Relaxed structures: Ba2IrCuO6

Biaxial strain was applied to Ba2IrCuO6 in the (100) plane. Positive strain is tensile. Indices refer to the conventional cell of the ordered crystal (I4/m). The atoms and the rest of the lattice relaxed, so that the only stress is the imposed one.

Ba2IrCuO6 (I4/m), +1% biaxial strain in the (100) plane, spin-polarized, relaxed in PBEsol (VASP):
{"group": "C2/m", "cell": {"a": 7.782, "b": 8.767, "c": 5.466, "beta": 134.56}, "sites": [["Ba", "4h", 0, 0.2495, 0.5], ["Cu", "2a", 0, 0, 0], ["Ir", "2b", 0, 0.5, 0], ["O", "4g", 0, 0.2779, 0], ["O", "4i", 0.2114, 0.5, 0.4962], ["O", "4i", 0.2171, 0, 0.9293]]}

Ba2IrCuO6 (I4/m), +2% biaxial strain in the (100) plane, spin-polarized, relaxed in PBEsol (VASP):
{"group": "C2/m", "cell": {"a": 7.775, "b": 8.854, "c": 5.409, "beta": 133.92}, "sites": [["Ba", "4h", 0, 0.2488, 0.5], ["Cu", "2a", 0, 0, 0], ["Ir", "2b", 0, 0.5, 0], ["O", "4g", 0, 0.2804, 0], ["O", "4i", 0.211, 0.5, 0.4974], ["O", "4i", 0.2182, 0, 0.9318]]}

Ba2IrCuO6 (I4/m), +3% biaxial strain in the (100) plane, spin-polarized, relaxed in PBEsol (VASP):
{"group": "C2/m", "cell": {"a": 7.781, "b": 8.941, "c": 5.371, "beta": 133.38}, "sites": [["Ba", "4h", 0, 0.2484, 0.5], ["Cu", "2a", 0, 0, 0], ["Ir", "2b", 0, 0.5, 0], ["O", "4g", 0, 0.2823, 0], ["O", "4i", 0.209, 0.5, 0.4973], ["O", "4i", 0.2185, 0, 0.9315]]}

Ba2IrCuO6 (I4/m), +3% biaxial strain in the (100) plane, other dimensions held, spin-polarized, relaxed in PBEsol (VASP):
{"group": "C2/m", "cell": {"a": 7.882, "b": 8.941, "c": 5.49, "beta": 134.15}, "sites": [["Ba", "4h", 0, 0.2494, 0.5], ["Cu", "2a", 0, 0, 0], ["Ir", "2b", 0, 0.5, 0], ["O", "4g", 0, 0.2824, 0], ["O", "4i", 0.212, 0.5, 0.4942], ["O", "4i", 0.2223, 0, 0.9367]]}
